Relaxed point defects in Mo2SeS3 (P-6m2)

Each is one defect in a periodic cell, named by the atoms that it adds and removes. Nearby atoms may have rearranged, and its site needn't be the most stable one. Unless it was free, the lattice is the bulk crystal's, which may come from another functional.

One Mo vacancy (Mo35S54Se18, net moment 2.3 μB), relaxed in r2SCAN+rVV10:
107
Lattice="-9.613 0 0 4.8065 -8.3251 0 0 0 25.206" pbc="T T T"
Mo -1.614 -8.322 0
Mo 1.614 -8.322 0
Mo -3.208 -5.562 0
Mo 0 -5.55 0
Mo 3.208 -5.562 0
Mo -4.807 -2.775 0
Mo -1.594 -2.766 0
Mo 1.594 -2.766 0
Se -4.807 -6.548 1.664
Se -1.61 -6.48 1.695
Se 1.61 -6.48 1.695
Se -6.406 -3.699 1.696
Se -3.207 -3.699 1.696
Se 0 -3.691 1.695
Se -8.074 -0.888 1.664
Se -4.807 -0.928 1.696
Se -1.539 -0.888 1.664
S -3.206 -5.551 4.861
S 0 -5.55 4.863
S 3.206 -5.551 4.861
S -4.807 -2.775 4.862
S -1.602 -2.773 4.861
S 1.602 -2.773 4.861
S -6.41 -0.001 4.861
S -3.203 -0.001 4.861
S 0 0 4.865
Mo -4.807 -6.475 6.409
Mo -1.603 -6.475 6.408
Mo 1.603 -6.475 6.408
Mo -6.409 -3.7 6.407
Mo -3.204 -3.7 6.407
Mo 0 -3.7 6.408
Mo -8.011 -0.925 6.409
Mo -4.807 -0.925 6.407
Mo -1.602 -0.925 6.409
S 0 -5.55 7.953
S -3.204 -5.55 7.954
S 3.204 -5.55 7.954
S -4.807 -2.775 7.952
S -1.602 -2.776 7.954
S 1.602 -2.776 7.954
S -6.408 0 7.954
S -3.205 0 7.954
S 0 0 7.956
S -4.807 -6.475 11.057
S -1.602 -6.475 11.057
S 1.602 -6.475 11.057
S -6.409 -3.7 11.057
S -3.204 -3.7 11.057
S 0 -3.7 11.057
S -8.011 -0.925 11.057
S -4.807 -0.925 11.057
S -1.602 -0.925 11.057
Mo -3.204 -5.55 12.603
Mo 0 -5.55 12.603
Mo 3.204 -5.55 12.603
Mo -4.807 -2.775 12.603
Mo -1.602 -2.775 12.603
Mo 1.602 -2.775 12.603
Mo -6.409 0 12.603
Mo -3.204 0 12.603
Mo 0 0 12.603
S -4.807 -6.475 14.149
S -1.602 -6.475 14.149
S 1.602 -6.475 14.149
S -6.409 -3.7 14.149
S -3.204 -3.7 14.149
S 0 -3.7 14.149
S -8.011 -0.925 14.149
S -4.807 -0.925 14.149
S -1.602 -0.925 14.149
S 0 -5.55 17.253
S -3.204 -5.55 17.252
S 3.204 -5.55 17.252
S -4.807 -2.775 17.253
S -1.602 -2.776 17.252
S 1.602 -2.776 17.252
S -6.408 0 17.252
S -3.205 0 17.252
S 0 0 17.25
Mo -4.807 -6.475 18.797
Mo -1.603 -6.475 18.798
Mo 1.603 -6.475 18.798
Mo -6.409 -3.7 18.799
Mo -3.204 -3.7 18.799
Mo 0 -3.7 18.798
Mo -8.011 -0.925 18.797
Mo -4.807 -0.925 18.799
Mo -1.602 -0.925 18.797
S -3.206 -5.551 20.345
S 0 -5.55 20.343
S 3.206 -5.551 20.345
S -4.807 -2.775 20.344
S -1.602 -2.773 20.345
S 1.602 -2.773 20.345
S -6.41 -0.001 20.345
S -3.203 -0.001 20.345
S 0 0 20.341
Se -4.807 -6.548 23.542
Se -1.61 -6.48 23.511
Se 1.61 -6.48 23.511
Se -6.406 -3.699 23.51
Se -3.207 -3.699 23.51
Se 0 -3.691 23.511
Se -8.074 -0.888 23.542
Se -4.807 -0.928 23.51
Se -1.539 -0.888 23.542
